Relaxed structures from a DFT study of these cases:
- HfI4 adsorbed on a full inhibitor layer of butanal (bound by butanal → C4H8O*; 0.9 per nm²) on amorphous Si3N4 with 4.3 NH2 and 4.3 NH per nm²
- the reaction N-H* + HfI4 → N-HfI3* + HI at a full inhibitor layer of butanal (bound by butanal → C4H8O*; 0.9 per nm²) on amorphous Si3N4 with 4.3 NH2 and 4.3 NH per nm²
- the reaction N-[C4H8O]* + HfI4 → N-HfI3* + [C4H8O]I* at a full inhibitor layer of butanal (bound by butanal → C4H8O*; 0.9 per nm²) on amorphous Si3N4 with 4.3 NH2 and 4.3 NH per nm²

They can include metastable forms and reference structures, such as a clean host or a free molecule. Learned potentials proposed many of the starting structures, and made any amorphous part.

A slab (C4H36HfI4N46OSi31), relaxed in r2SCAN+rVV10 with the first 39 atoms held:
123
Lattice="10.7284 0 0 0.5929 10.8538 0 0 0 27.5" pbc="T T F"
H 2.188 4.547 6
H 5.754 2.33 6.18
H 10.494 4.261 6.169
H 3.997 7.335 6.398
H 6.981 8.052 6.417
H 3.483 2.948 6.589
H 6.258 10.457 6.727
H 5.228 4.859 6.786
Si 1.007 4.577 6.898
H 1.956 8.568 7.009
H 10.335 1.802 7.178
N 3.734 6.919 7.282
Si 5.192 1.868 7.478
N 3.711 2.662 7.536
N 8.811 6.255 7.483
H 2.967 10.382 7.474
N 5.474 0.144 7.553
H 8.732 0.884 7.605
H 11.187 8.916 7.608
N 0.959 6.191 7.706
Si 7.428 7.49 7.714
N 8.138 0.096 7.828
Si 4.791 5.75 7.882
Si 2.231 7.385 7.867
N 10.335 8.554 8.019
N 1.193 3.546 8.275
Si 10.277 6.88 8.401
N 3.258 10.443 8.433
Si 10.619 2.415 8.501
N 6.178 6.616 8.522
Si 6.697 0.455 8.707
N 6.376 2.136 8.839
Si 2.889 3.427 8.774
Si 9.291 9.658 8.783
Si 8.696 4.95 8.914
N 7.897 8.588 8.904
N 9.094 3.269 8.985
N 3.942 4.813 9.137
N 2.371 7.853 9.543
Si 2.247 0.795 9.609
N 0.538 1.122 9.583
Si 3.472 9.266 9.633
Si 7.5 3.028 9.826
N 9.805 5.974 9.811
N 7.272 4.742 9.885
N 3.085 2.252 9.979
N 4.981 8.67 9.967
Si 6.634 8.936 10.016
Si 6.391 6.184 10.209
N 7.127 10.544 10.314
N 9.721 10.486 10.324
Si 3.889 5.11 10.813
N 3.364 10.553 10.819
Si 10.574 0.218 10.99
Si 1.953 7.116 11.136
N 6.904 7.608 11.119
N 4.973 6.287 11.213
N 2.269 5.377 11.286
N 7.822 2.444 11.424
Si 10.012 5.792 11.488
Si 8.435 10.354 11.469
Si 3.688 2.468 11.582
N 4.638 3.821 11.563
Si 4.775 7.96 11.584
N 11.112 7.081 11.863
N 10.494 4.169 11.953
N 0.893 9.69 12.03
N 3.086 8.018 12.095
N 4.78 1.289 12.171
N 8.859 8.844 12.183
Si 4.391 10.753 12.246
N 10.55 1.402 12.258
Si 9.437 2.751 12.289
H 5.129 4.012 12.434
Si 1.453 4.269 12.369
Si 6.482 1.79 12.515
N 2.257 2.755 12.53
N 8.643 6.044 12.494
Si 7.837 7.541 12.537
Si 10.478 8.535 12.582
N 5.243 9.318 12.59
N 7.414 0.398 12.878
Si 2.316 9.346 12.968
Si 1.341 1.462 13.205
N 2.394 0.089 13.297
H 8.772 5.626 13.411
H 5.775 9.182 13.445
N 6.196 2.954 13.727
H 7.829 10.65 13.672
N 9.064 2.86 13.959
N 1.617 4.888 14.05
H 6.928 3.531 14.102
H 2.553 5.297 14.115
N 7.061 7.734 14.065
H 0.986 5.673 14.229
O 10.333 8.46 14.236
H 8.432 2.183 14.36
H 5.442 2.803 14.389
H 6.422 7.02 14.394
H 9.048 3.732 14.475
N 1.913 8.685 14.49
N 0.829 1.979 14.848
H 10.535 2.183 14.751
H 2.22 7.766 14.783
H 7.734 7.922 14.802
H 11.267 10.164 14.877
C 0.646 9.074 15.022
H 0.95 1.195 15.491
Hf 1.61 3.714 16.145
I 3.862 2.053 16.212
I 9.839 5.235 16.27
C 11.196 8.771 16.49
H 0.601 7.698 16.648
H 10.163 9.007 16.768
I 3.187 5.894 16.89
H 2.469 9.291 17.07
H 1.337 10.628 17.164
C 1.445 9.552 17.357
I 0.74 2.634 18.502
C 1.233 9.292 18.841
H 1.35 8.23 19.068
H 10.957 9.591 19.151
H 1.949 9.849 19.446

A slab (C4H36HfI4N46OSi31), relaxed in r2SCAN+rVV10 with the first 39 atoms held:
123
Lattice="10.7284 0 0 0.5929 10.8538 0 0 0 27.5" pbc="T T F"
H 2.188 4.547 6
H 5.754 2.33 6.18
H 10.494 4.261 6.169
H 3.997 7.335 6.398
H 6.981 8.052 6.417
H 3.483 2.948 6.589
H 6.258 10.457 6.727
H 5.228 4.859 6.786
Si 1.007 4.577 6.898
H 1.956 8.568 7.009
H 10.335 1.802 7.178
N 3.734 6.919 7.282
Si 5.192 1.868 7.478
N 3.711 2.662 7.536
N 8.811 6.255 7.483
H 2.967 10.382 7.474
N 5.474 0.144 7.553
H 8.732 0.884 7.605
H 11.187 8.916 7.608
N 0.959 6.191 7.706
Si 7.428 7.49 7.714
N 8.138 0.096 7.828
Si 4.791 5.75 7.882
Si 2.231 7.385 7.867
N 10.335 8.554 8.019
N 1.193 3.546 8.275
Si 10.277 6.88 8.401
N 3.258 10.443 8.433
Si 10.619 2.415 8.501
N 6.178 6.616 8.522
Si 6.697 0.455 8.707
N 6.376 2.136 8.839
Si 2.889 3.427 8.774
Si 9.291 9.658 8.783
Si 8.696 4.95 8.914
N 7.897 8.588 8.904
N 9.094 3.269 8.985
N 3.942 4.813 9.137
N 2.371 7.853 9.543
Si 2.229 0.799 9.615
N 0.514 1.099 9.579
Si 3.472 9.264 9.634
Si 7.507 3.032 9.828
N 9.793 5.962 9.769
N 7.265 4.736 9.873
N 3.052 2.261 10.004
N 4.976 8.688 10.032
Si 6.65 8.909 10.037
Si 6.412 6.189 10.205
N 7.134 10.528 10.33
N 9.718 10.402 10.363
Si 3.898 5.116 10.823
N 3.323 10.554 10.849
Si 10.543 0.223 10.994
Si 1.955 7.094 11.115
N 7.017 7.569 11.071
N 4.988 6.303 11.211
N 2.285 5.381 11.297
N 7.844 2.478 11.434
Si 10.016 5.761 11.421
Si 8.42 10.322 11.517
Si 3.674 2.481 11.614
N 4.626 3.829 11.589
Si 4.732 7.944 11.634
N 11.075 7.107 11.669
N 10.533 4.146 11.782
N 4.806 1.299 12.142
N 0.856 9.721 12.114
N 10.538 1.413 12.249
N 3.033 8.016 12.163
Si 4.469 10.741 12.191
Si 9.463 2.813 12.262
Si 1.431 4.299 12.414
N 8.824 8.851 12.377
Si 6.512 1.819 12.528
H 5.119 4.015 12.465
N 8.692 6.01 12.472
Si 10.471 8.464 12.512
N 2.243 2.753 12.602
Si 7.821 7.466 12.571
N 5.302 9.295 12.572
N 7.458 0.44 12.875
Si 2.283 9.375 12.983
Si 1.316 1.439 13.184
H 8.673 5.377 13.265
N 2.518 0.061 13.355
H 5.548 9.193 13.552
N 6.245 2.999 13.723
H 7.852 10.735 13.698
N 9.126 3.229 13.907
N 1.259 4.879 14.018
N 6.886 7.383 13.992
H 7.045 3.516 14.06
O 10.704 7.972 14.071
H 0.845 5.793 14.171
H 9.91 3.703 14.352
H 6.659 6.49 14.402
H 8.734 2.535 14.53
H 5.567 2.81 14.456
H 2.013 4.708 14.675
H 6.869 8.112 14.694
N 1.919 9.072 14.729
N 0.866 1.337 14.885
H 10.65 0.99 15.026
H 2.444 8.255 15.059
C 0.493 8.793 15.084
H 10.688 9.755 15.108
H 0.955 2.194 15.429
I 6.123 10.732 15.7
Hf 3.205 10.802 15.793
H 9.054 7.384 15.958
I 3.445 2.769 16.2
H 0.802 7.078 16.293
C 11.052 8.06 16.395
C 9.584 7.899 16.766
H 9.125 8.891 16.857
I 3.927 8.307 17.134
H 0.852 8.587 17.188
I 0.956 0.383 17.998
H 9.846 6.134 17.999
C 9.419 7.137 18.074
H 8.367 7.037 18.343
H 9.928 7.651 18.891

A slab (C4H36N46OSi31), relaxed in r2SCAN+rVV10 with the first 39 atoms held:
118
Lattice="10.7284 0 0 0.5929 10.8538 0 0 0 27.5" pbc="T T F"
H 2.188 4.547 6
H 5.754 2.33 6.18
H 10.494 4.261 6.169
H 3.997 7.335 6.398
H 6.981 8.052 6.417
H 3.483 2.948 6.589
H 6.258 10.457 6.727
H 5.228 4.859 6.786
Si 1.007 4.577 6.898
H 1.956 8.568 7.009
H 10.335 1.802 7.178
N 3.734 6.919 7.282
Si 5.192 1.868 7.478
N 3.711 2.662 7.536
N 8.811 6.255 7.483
H 2.967 10.382 7.474
N 5.474 0.144 7.553
H 8.732 0.884 7.605
H 11.187 8.916 7.608
N 0.959 6.191 7.706
Si 7.428 7.49 7.714
N 8.138 0.096 7.828
Si 4.791 5.75 7.882
Si 2.231 7.385 7.867
N 10.335 8.554 8.019
N 1.193 3.546 8.275
Si 10.277 6.88 8.401
N 3.258 10.443 8.433
Si 10.619 2.415 8.501
N 6.178 6.616 8.522
Si 6.697 0.455 8.707
N 6.376 2.136 8.839
Si 2.889 3.427 8.774
Si 9.291 9.658 8.783
Si 8.696 4.95 8.914
N 7.897 8.588 8.904
N 9.094 3.269 8.985
N 3.942 4.813 9.137
N 2.371 7.853 9.543
Si 2.24 0.798 9.615
N 0.528 1.119 9.594
Si 3.468 9.266 9.633
Si 7.501 3.028 9.835
N 9.796 5.986 9.79
N 7.274 4.74 9.887
N 3.068 2.262 10.001
N 4.98 8.669 9.96
Si 6.632 8.937 10.012
Si 6.395 6.182 10.203
N 7.132 10.542 10.319
N 9.726 10.459 10.341
Si 3.893 5.096 10.821
N 3.358 10.552 10.82
Si 10.566 0.225 11.016
Si 1.967 7.097 11.124
N 6.909 7.608 11.11
N 4.984 6.276 11.214
N 2.282 5.366 11.3
N 7.814 2.459 11.449
Si 10.029 5.776 11.449
Si 8.437 10.331 11.481
Si 3.658 2.47 11.62
N 4.639 3.807 11.586
Si 4.779 7.951 11.571
N 10.511 4.147 11.804
N 0.387 7.081 11.814
N 3.092 8.017 12.078
N 0.882 9.696 12.082
N 4.77 1.286 12.193
N 8.858 8.827 12.235
Si 4.393 10.738 12.239
N 10.534 1.41 12.284
Si 9.461 2.787 12.27
Si 1.425 4.272 12.398
Si 6.481 1.774 12.526
H 5.104 4.026 12.463
N 8.684 6.039 12.474
Si 7.841 7.507 12.527
N 2.244 2.753 12.603
Si 10.487 8.501 12.58
N 5.262 9.307 12.572
N 7.421 0.388 12.878
Si 2.323 9.329 12.974
H 8.519 5.342 13.19
N 2.422 0.048 13.317
Si 1.32 1.421 13.273
H 5.775 9.169 13.435
H 7.87 10.654 13.688
N 6.227 2.888 13.805
N 9.08 3.209 13.919
N 1.245 4.868 14.023
N 7.008 7.635 14.042
H 0.784 5.765 14.132
H 7.041 3.337 14.204
O 10.388 8.288 14.233
H 9.834 3.765 14.313
H 6.34 6.908 14.274
H 8.912 2.413 14.524
H 5.502 2.681 14.475
H 2.187 7.55 14.462
N 1.98 8.542 14.476
H 2.06 4.823 14.62
H 7.665 7.726 14.809
N 0.869 1.586 14.925
C 0.704 8.802 15.076
H 0.58 9.892 15.142
H 0.496 2.471 15.236
H 1.6 1.283 15.555
H 0.729 7.114 16.385
C 0.552 8.196 16.455
H 10.24 8.325 16.77
H 2.524 8.663 17.161
C 1.489 8.828 17.476
H 1.337 9.914 17.464
H 1.43 7.213 18.925
C 1.271 8.294 18.885
H 10.979 8.488 19.223
H 1.953 8.758 19.599

A slab (C4H36HfI4N46OSi31), relaxed in r2SCAN+rVV10 with the first 39 atoms held:
123
Lattice="10.7284 0 0 0.5929 10.8538 0 0 0 27.5" pbc="T T F"
H 2.188 4.547 6
H 5.754 2.33 6.18
H 10.494 4.261 6.169
H 3.997 7.335 6.398
H 6.981 8.052 6.417
H 3.483 2.948 6.589
H 6.258 10.457 6.727
H 5.228 4.859 6.786
Si 1.007 4.577 6.898
H 1.956 8.568 7.009
H 10.335 1.802 7.178
N 3.734 6.919 7.282
Si 5.192 1.868 7.478
N 3.711 2.662 7.536
N 8.811 6.255 7.483
H 2.967 10.382 7.474
N 5.474 0.144 7.553
H 8.732 0.884 7.605
H 11.187 8.916 7.608
N 0.959 6.191 7.706
Si 7.428 7.49 7.714
N 8.138 0.096 7.828
Si 4.791 5.75 7.882
Si 2.231 7.385 7.867
N 10.335 8.554 8.019
N 1.193 3.546 8.275
Si 10.277 6.88 8.401
N 3.258 10.443 8.433
Si 10.619 2.415 8.501
N 6.178 6.616 8.522
Si 6.697 0.455 8.707
N 6.376 2.136 8.839
Si 2.889 3.427 8.774
Si 9.291 9.658 8.783
Si 8.696 4.95 8.914
N 7.897 8.588 8.904
N 9.094 3.269 8.985
N 3.942 4.813 9.137
N 2.371 7.853 9.543
Si 2.247 0.8 9.607
N 0.538 1.121 9.579
Si 3.472 9.267 9.636
Si 7.498 3.037 9.828
N 9.798 5.973 9.807
N 7.272 4.747 9.885
N 3.072 2.269 10.002
N 4.984 8.679 9.969
Si 6.635 8.937 10.022
Si 6.394 6.196 10.212
N 7.136 10.547 10.312
N 9.73 10.485 10.327
Si 3.888 5.113 10.81
N 3.348 10.556 10.814
Si 10.586 0.208 10.997
Si 1.951 7.127 11.121
N 6.917 7.615 11.13
N 4.966 6.299 11.182
N 2.262 5.383 11.276
N 7.81 2.483 11.451
Si 9.977 5.807 11.483
Si 8.439 10.348 11.472
Si 3.653 2.488 11.619
N 4.62 3.844 11.637
Si 4.766 7.96 11.591
N 11.105 7.079 11.832
N 10.458 4.172 11.94
N 3.077 8.04 12.064
N 0.887 9.698 12.083
N 4.755 1.294 12.163
N 10.56 1.411 12.239
N 8.883 8.856 12.204
Si 4.38 10.748 12.235
Si 9.449 2.741 12.269
Si 1.423 4.278 12.315
Si 6.445 1.799 12.511
N 8.628 6.057 12.512
N 2.226 2.79 12.585
H 4.814 4.175 12.583
Si 7.836 7.57 12.568
Si 10.49 8.516 12.6
N 5.236 9.32 12.586
N 7.368 0.394 12.863
Si 2.326 9.347 12.99
N 2.407 0.096 13.297
Si 1.307 1.455 13.26
H 8.743 5.621 13.425
H 5.798 9.188 13.427
H 6.403 3.876 13.714
H 7.798 10.659 13.673
N 6.306 2.875 13.841
H 0.999 6.061 13.885
H 8.728 1.605 13.951
N 9.031 2.595 13.996
N 1.421 5.128 13.95
N 7.109 7.861 14.085
H 8.129 3.04 14.222
O 10.396 8.273 14.237
H 2.406 5.26 14.317
H 5.551 2.738 14.502
H 6.436 7.206 14.483
N 1.974 8.588 14.472
H 0.902 4.621 14.669
H 2.499 7.768 14.758
H 7.8 8.111 14.787
N 0.843 1.837 14.87
I 4.513 5.652 15.141
C 0.716 8.799 15.102
H 11.25 9.878 15.186
H 1.641 1.639 15.475
Hf 10.022 2.407 16.037
I 9.176 5.047 16.226
H 0.876 7.104 16.387
C 0.623 8.168 16.468
I 8.209 0.444 16.642
H 10.311 8.221 16.801
H 2.575 8.751 17.16
C 1.534 8.844 17.484
H 1.31 9.917 17.509
I 0.808 2.471 18.312
H 1.6 7.187 18.879
C 1.366 8.253 18.876
H 11.067 8.369 19.227
H 2.023 8.743 19.596

A slab (C4H35HfI3N46OSi31), relaxed in r2SCAN+rVV10 with the first 39 atoms held:
121
Lattice="10.7284 0 0 0.5929 10.8538 0 0 0 27.5" pbc="T T F"
H 2.188 4.547 6
H 5.754 2.33 6.18
H 10.494 4.261 6.169
H 3.997 7.335 6.398
H 6.981 8.052 6.417
H 3.483 2.948 6.589
H 6.258 10.457 6.727
H 5.228 4.859 6.786
Si 1.007 4.577 6.898
H 1.956 8.568 7.009
H 10.335 1.802 7.178
N 3.734 6.919 7.282
Si 5.192 1.868 7.478
N 3.711 2.662 7.536
N 8.811 6.255 7.483
H 2.967 10.382 7.474
N 5.474 0.144 7.553
H 8.732 0.884 7.605
H 11.187 8.916 7.608
N 0.959 6.191 7.706
Si 7.428 7.49 7.714
N 8.138 0.096 7.828
Si 4.791 5.75 7.882
Si 2.231 7.385 7.867
N 10.335 8.554 8.019
N 1.193 3.546 8.275
Si 10.277 6.88 8.401
N 3.258 10.443 8.433
Si 10.619 2.415 8.501
N 6.178 6.616 8.522
Si 6.697 0.455 8.707
N 6.376 2.136 8.839
Si 2.889 3.427 8.774
Si 9.291 9.658 8.783
Si 8.696 4.95 8.914
N 7.897 8.588 8.904
N 9.094 3.269 8.985
N 3.942 4.813 9.137
N 2.371 7.853 9.543
Si 2.254 0.799 9.608
N 0.544 1.123 9.583
Si 3.476 9.264 9.629
Si 7.493 3.033 9.836
N 9.789 5.994 9.801
N 7.273 4.742 9.884
N 3.087 2.26 9.988
N 4.987 8.664 9.957
Si 6.639 8.935 10.018
Si 6.397 6.185 10.204
N 7.138 10.544 10.319
N 9.731 10.489 10.321
Si 3.899 5.098 10.825
N 3.375 10.555 10.81
Si 10.583 0.218 10.993
Si 1.966 7.107 11.139
N 6.926 7.599 11.105
N 4.983 6.283 11.211
N 2.29 5.369 11.343
N 7.809 2.48 11.464
Si 10.01 5.795 11.462
Si 8.45 10.345 11.468
Si 3.685 2.471 11.597
N 4.666 3.811 11.582
Si 4.779 7.955 11.574
N 10.489 4.152 11.812
N 0.392 7.075 11.848
N 0.905 9.694 12.042
N 3.098 8.021 12.082
N 4.786 1.285 12.167
Si 9.476 2.76 12.221
N 8.879 8.842 12.189
Si 4.408 10.738 12.228
N 10.554 1.408 12.252
Si 1.411 4.248 12.374
H 5.097 4.051 12.471
N 8.66 6.04 12.497
Si 7.851 7.54 12.526
Si 6.482 1.763 12.557
N 2.257 2.757 12.556
Si 10.496 8.527 12.583
N 5.275 9.312 12.559
N 7.446 0.391 12.879
Si 2.332 9.338 12.969
Si 1.349 1.43 13.245
N 2.435 0.058 13.294
H 8.822 5.696 13.444
H 5.797 9.158 13.42
H 7.91 10.656 13.692
N 6.133 2.775 13.902
N 9.157 2.979 13.958
N 7.056 7.761 14.039
H 8.497 3.736 14.123
N 1.156 4.755 14.08
H 0.713 5.674 14.154
O 10.369 8.398 14.232
H 8.732 2.12 14.316
H 5.258 2.565 14.363
H 6.506 6.988 14.395
N 1.959 8.602 14.472
H 6.787 3.135 14.577
H 2.032 4.82 14.598
H 2.215 7.631 14.593
N 0.912 1.793 14.845
H 7.735 7.99 14.76
C 0.698 8.921 15.07
H 0.586 10.017 15.079
H 1.399 1.196 15.51
Hf 10.68 3.323 15.729
I 8.824 5.494 16.181
H 0.664 7.307 16.467
C 0.548 8.398 16.477
H 10.254 8.597 16.809
H 2.562 8.771 17.13
I 9.215 1.613 17.341
C 1.544 9.024 17.443
H 1.46 10.116 17.387
I 1.921 4.206 17.463
C 1.306 8.567 18.875
H 1.379 7.48 18.955
H 11.038 8.858 19.215
H 2.034 9.004 19.559

A slab (C4H36N46OSi31), relaxed in r2SCAN+rVV10 with the first 39 atoms held:
118
Lattice="10.7284 0 0 0.5929 10.8538 0 0 0 27.5" pbc="T T F"
H 2.188 4.547 6
H 5.754 2.33 6.18
H 10.494 4.261 6.169
H 3.997 7.335 6.398
H 6.981 8.052 6.417
H 3.483 2.948 6.589
H 6.258 10.457 6.727
H 5.228 4.859 6.786
Si 1.007 4.577 6.898
H 1.956 8.568 7.009
H 10.335 1.802 7.178
N 3.734 6.919 7.282
Si 5.192 1.868 7.478
N 3.711 2.662 7.536
N 8.811 6.255 7.483
H 2.967 10.382 7.474
N 5.474 0.144 7.553
H 8.732 0.884 7.605
H 11.187 8.916 7.608
N 0.959 6.191 7.706
Si 7.428 7.49 7.714
N 8.138 0.096 7.828
Si 4.791 5.75 7.882
Si 2.231 7.385 7.867
N 10.335 8.554 8.019
N 1.193 3.546 8.275
Si 10.277 6.88 8.401
N 3.258 10.443 8.433
Si 10.619 2.415 8.501
N 6.178 6.616 8.522
Si 6.697 0.455 8.707
N 6.376 2.136 8.839
Si 2.889 3.427 8.774
Si 9.291 9.658 8.783
Si 8.696 4.95 8.914
N 7.897 8.588 8.904
N 9.094 3.269 8.985
N 3.942 4.813 9.137
N 2.371 7.853 9.543
Si 2.238 0.798 9.614
N 0.526 1.117 9.594
Si 3.467 9.266 9.632
Si 7.501 3.028 9.834
N 9.796 5.986 9.79
N 7.273 4.739 9.886
N 3.067 2.261 9.999
N 4.979 8.67 9.963
Si 6.633 8.935 10.013
Si 6.397 6.183 10.203
N 7.133 10.541 10.321
N 9.726 10.453 10.344
Si 3.893 5.099 10.82
N 3.354 10.552 10.82
Si 10.564 0.224 11.019
Si 1.962 7.097 11.123
N 6.922 7.604 11.103
N 4.985 6.279 11.215
N 2.28 5.367 11.297
N 7.813 2.46 11.449
Si 10.026 5.776 11.449
Si 8.435 10.327 11.484
Si 3.657 2.469 11.618
N 4.637 3.808 11.586
Si 4.77 7.953 11.572
N 10.507 4.147 11.803
N 11.111 7.082 11.814
N 3.087 8.018 12.078
N 0.878 9.697 12.091
N 4.768 1.285 12.19
Si 4.39 10.738 12.239
N 10.532 1.412 12.282
Si 9.457 2.787 12.268
N 8.855 8.829 12.253
Si 1.423 4.271 12.392
Si 6.479 1.773 12.524
H 5.106 4.025 12.461
N 8.678 6.032 12.472
Si 7.839 7.503 12.527
N 2.242 2.751 12.598
Si 10.485 8.5 12.588
N 5.263 9.308 12.568
N 7.419 0.389 12.878
Si 2.319 9.328 12.979
H 8.526 5.342 13.196
N 2.419 0.045 13.318
Si 1.316 1.421 13.271
H 5.755 9.158 13.442
H 7.87 10.659 13.691
N 6.224 2.886 13.803
N 9.079 3.203 13.92
N 1.247 4.865 14.019
N 6.998 7.625 14.038
H 0.794 5.767 14.125
H 7.039 3.333 14.204
O 10.391 8.277 14.238
H 9.838 3.753 14.314
H 6.377 6.867 14.294
H 2.23 7.537 14.443
H 8.915 2.402 14.519
H 5.499 2.679 14.472
N 1.989 8.521 14.475
H 2.069 4.821 14.607
H 7.642 7.791 14.803
N 0.876 1.592 14.924
C 0.72 8.728 15.103
H 0.525 2.481 15.248
H 0.583 9.808 15.257
H 1.6 1.261 15.547
H 0.807 6.934 16.256
H 9.209 7.744 16.446
C 0.604 8 16.428
C 9.978 8.161 17.102
H 1.399 8.374 17.081
H 9.752 9.228 17.205
H 10.116 6.413 18.378
C 9.92 7.485 18.464
H 8.942 7.607 18.932
H 10.668 7.902 19.142

A slab (C4H36HfI4N46OSi31), relaxed in r2SCAN+rVV10 with the first 39 atoms held:
123
Lattice="10.7284 0 0 0.5929 10.8538 0 0 0 27.5" pbc="T T F"
H 2.188 4.547 6
H 5.754 2.33 6.18
H 10.494 4.261 6.169
H 3.997 7.335 6.398
H 6.981 8.052 6.417
H 3.483 2.948 6.589
H 6.258 10.457 6.727
H 5.228 4.859 6.786
Si 1.007 4.577 6.898
H 1.956 8.568 7.009
H 10.335 1.802 7.178
N 3.734 6.919 7.282
Si 5.192 1.868 7.478
N 3.711 2.662 7.536
N 8.811 6.255 7.483
H 2.967 10.382 7.474
N 5.474 0.144 7.553
H 8.732 0.884 7.605
H 11.187 8.916 7.608
N 0.959 6.191 7.706
Si 7.428 7.49 7.714
N 8.138 0.096 7.828
Si 4.791 5.75 7.882
Si 2.231 7.385 7.867
N 10.335 8.554 8.019
N 1.193 3.546 8.275
Si 10.277 6.88 8.401
N 3.258 10.443 8.433
Si 10.619 2.415 8.501
N 6.178 6.616 8.522
Si 6.697 0.455 8.707
N 6.376 2.136 8.839
Si 2.889 3.427 8.774
Si 9.291 9.658 8.783
Si 8.696 4.95 8.914
N 7.897 8.588 8.904
N 9.094 3.269 8.985
N 3.942 4.813 9.137
N 2.371 7.853 9.543
Si 2.212 0.799 9.608
N 0.497 1.09 9.586
Si 3.465 9.266 9.636
Si 7.506 3.033 9.825
N 9.797 5.972 9.779
N 7.266 4.738 9.873
N 3.044 2.26 10
N 4.974 8.699 10.039
Si 6.645 8.915 10.029
Si 6.41 6.192 10.2
N 7.147 10.526 10.334
N 9.732 10.344 10.396
Si 3.895 5.13 10.82
N 3.297 10.554 10.834
Si 10.557 0.174 11.035
N 7.031 7.573 11.048
Si 1.947 7.113 11.127
N 4.992 6.312 11.206
N 2.279 5.395 11.287
N 7.838 2.474 11.428
Si 10.012 5.767 11.435
Si 8.416 10.284 11.544
Si 3.664 2.492 11.606
N 4.623 3.838 11.587
Si 4.719 7.952 11.64
N 11.077 7.102 11.747
N 10.528 4.15 11.788
N 4.792 1.302 12.127
N 3.032 8.02 12.149
N 10.534 1.409 12.249
Si 9.459 2.805 12.248
N 0.857 9.692 12.228
Si 4.438 10.751 12.168
Si 1.431 4.314 12.401
Si 6.499 1.803 12.51
H 5.105 4.028 12.466
N 8.679 5.995 12.48
N 8.807 8.821 12.451
N 2.237 2.779 12.586
Si 7.786 7.437 12.558
Si 10.46 8.45 12.611
N 5.286 9.314 12.578
N 7.405 0.411 12.87
Si 2.327 9.345 13.094
Si 1.31 1.467 13.169
H 8.614 5.319 13.233
N 2.49 0.124 13.307
H 5.439 9.231 13.58
N 6.246 2.947 13.741
H 7.974 10.792 13.767
N 9.115 3.218 13.9
N 6.789 7.243 13.928
N 1.297 4.88 14.022
H 7.048 3.443 14.104
H 0.958 5.825 14.17
O 10.671 7.927 14.194
H 9.904 3.691 14.335
H 6.588 6.313 14.267
H 5.538 2.77 14.449
H 8.771 2.485 14.51
H 2.079 4.681 14.638
H 6.53 7.945 14.608
N 2.363 9.122 14.78
N 0.887 1.446 14.892
H 10.683 1.05 15.051
H 8.823 7.787 15.062
H 2.045 8.278 15.231
C 9.862 8.028 15.286
H 0.969 2.331 15.386
Hf 3.104 10.824 15.66
I 9.526 10.192 15.93
H 10.655 6.268 16.081
I 5.696 9.936 16.136
I 3.621 2.676 16.2
C 10.403 7.266 16.468
H 0.609 7.717 16.821
H 8.48 6.692 17.23
C 9.416 7.112 17.617
H 9.171 8.097 18.026
I 2.092 10.412 18.164
H 10.22 5.226 18.342
C 9.972 6.221 18.72
H 10.882 6.65 19.145
H 9.251 6.101 19.528
